Relaxed structures: In0.125Ga0.875As/Al0.5Ga0.5As0.75Sb0.25 on GaAs(001)

Each layer is strained to the substrate's lattice, and an alloy is one quasirandom cell.

A superlattice of the two layers (Al12As43Ga32In4Sb5), relaxed in r2SCAN:
96
Lattice="7.9917 0 0 0 7.9917 0 0 0 34.9524" pbc="T T T"
In 0.013 7.979 0.63
Ga 0.042 4.021 0.675
Ga 3.95 4.03 0.707
Ga 3.969 7.959 0.673
As 6.001 4.101 2.04
As 5.905 7.892 2.119
As 1.988 4.004 2.178
As 2.071 7.991 2.212
Ga 2.011 2.006 3.616
In 5.983 2.021 3.578
Ga 2.004 5.992 3.619
Ga 5.983 5.977 3.595
As 3.999 5.983 5.04
As 7.984 5.997 5.03
As 0.082 1.996 5.101
As 3.915 2.004 5.118
Ga 0.013 4.01 6.483
Ga 3.983 4.01 6.478
Ga 0.011 7.978 6.487
Ga 3.985 7.975 6.484
As 5.992 0 7.899
As 2.012 4.008 7.899
As 5.98 3.996 7.88
As 2 7.979 7.919
Ga 2.015 2.011 9.316
Ga 5.977 2.008 9.315
Ga 2.013 5.981 9.316
Ga 5.977 5.983 9.312
As 0 2.077 10.695
As 0.008 5.915 10.677
As 3.997 1.989 10.778
As 3.984 5.999 10.756
Ga 0.011 4.008 12.174
Ga 3.993 4.008 12.179
In 0.026 7.98 12.222
Ga 3.975 7.975 12.214
As 2.003 3.992 13.618
As 5.999 4.074 13.576
As 5.899 7.898 13.683
As 2.098 0.004 13.776
Ga 2.03 2.054 15.124
Ga 2.02 5.937 15.109
Ga 5.975 5.959 15.127
In 5.982 2.019 15.152
As 0.012 5.961 16.527
As 0.117 2.026 16.632
As 3.986 5.941 16.575
As 3.897 2.04 16.678
Al 0.115 7.962 17.939
Al 0.013 4.022 18.045
Al 3.887 7.962 17.964
Ga 3.99 4.019 18.104
As 1.983 4.021 19.491
As 6.014 4.003 19.51
As 1.992 7.965 19.479
Sb 6.005 7.98 19.474
Al 1.984 2.001 20.868
Ga 2 5.989 20.926
Ga 6.006 2.072 21.007
Ga 5.999 5.915 21.033
As 3.945 2.011 22.327
As 0.053 2.014 22.379
As 0.048 5.981 22.401
As 3.957 5.982 22.394
Al 0.107 0.005 23.794
Ga 3.926 0.03 23.772
Ga 0.102 3.996 23.826
Ga 3.907 3.967 23.782
As 2.02 0.025 25.31
Sb 5.99 0.031 25.329
As 2.024 3.971 25.309
Sb 5.979 3.965 25.334
Al 2.08 5.982 26.686
Al 2.008 2.012 26.784
Ga 5.882 5.998 26.905
Al 5.999 1.993 27.024
As 0.074 2.025 28.329
As 3.933 2.005 28.316
Sb 0.045 5.982 28.322
As 3.91 5.984 28.312
Al 3.874 0.001 29.721
Al 0.131 0.108 29.819
Ga 3.963 3.992 29.766
Al 0.014 3.904 29.893
As 5.942 3.97 31.238
As 2.033 0.031 31.318
Sb 5.971 0.02 31.274
As 2.034 3.963 31.264
Al 2.039 2.024 32.749
Ga 2.014 5.965 32.665
Ga 5.93 2.101 32.808
Ga 5.963 5.885 32.752
As 0.007 2.121 34.111
As 0.026 5.883 34.069
As 3.953 5.973 34.17
As 3.966 2.019 34.265
